NaAgTe (P63/mmc)

NaAgTe was built from KAgTe (P63/mmc; itself a constructed crystal) by replacing K by Na.

Quantum ESPRESSO relaxed the cell in PBEsol, with GBRV 1.5 ultrasoft PBEsol pseudopotentials, cutoffs of 50 Ry for the orbitals and 400 Ry for the density, and Gaussian smearing of 0.02 eV. That geometry also served for the hybrid HSE06 (VASP) and all-electron LDA+SOC (FLEUR). A copy was also relaxed with the machine-learned potential SevenNet-0.

Computing times, on virtual CPUs of a shared Intel Xeon server
Method | k-points | One run
PBEsol (Quantum ESPRESSO) | 6×6×3 | 2.5 min on 1 CPU
LDA+SOC (FLEUR) | 6×6×3 | not given
r2SCAN (VASP) | 6×6×3 | not given
MVS (VASP) | 6×6×3 | not given
HSE06 (VASP) | 4×4×2 | not given
HSEsol (VASP) | 4×4×2 | not given
SevenNet-0 | n/a | under 1 s on 1 CPU
One run is the wall time to compute the 6-atom cell from scratch, at fixed geometry with those k-points, plus any analysis of its bands, orbitals and charges, which differs between methods.

A machine-learned potential finds that this structure, once disturbed, distorts and gains at least 16 meV per atom.

The crystal is hexagonal, P63/mmc (No. 194), with a = 4.718 Å, c = 7.962 Å. Its sites are Na 2a (0, 0, 0); Ag 2c (1/3, 2/3, 1/4); Te 2d (2/3, 1/3, 1/4).

At 0 K, PBEsol finds it unstable, with imaginary vibration at the zone centre (down to 43i cm⁻¹).

Property | Method and value
Band gap (eV) | PBEsol gives 0.21, HSE06 gives 1.15, LDA+SOC gives 0.00
Formation energy (eV/atom) | PBEsol gives −0.473, SevenNet-0 gives −0.547
Volume per atom (Å³) | PBEsol gives 25.59, SevenNet-0 gives 27.49
Bulk modulus (GPa) | PBEsol gives 31, SevenNet-0 gives 29
Shear modulus (GPa) | PBEsol gives 13, SevenNet-0 gives 8
Debye temperature from elasticity (K) | PBEsol gives 175, SevenNet-0 gives 139
Highest TO phonon at Γ (cm⁻¹) | PBEsol gives 172, SevenNet-0 gives 139

The PBEsol gap is so narrow that the bands may be crossed or inverted. MVS in the program VASP disagrees on the band gap, giving 1.74 eV.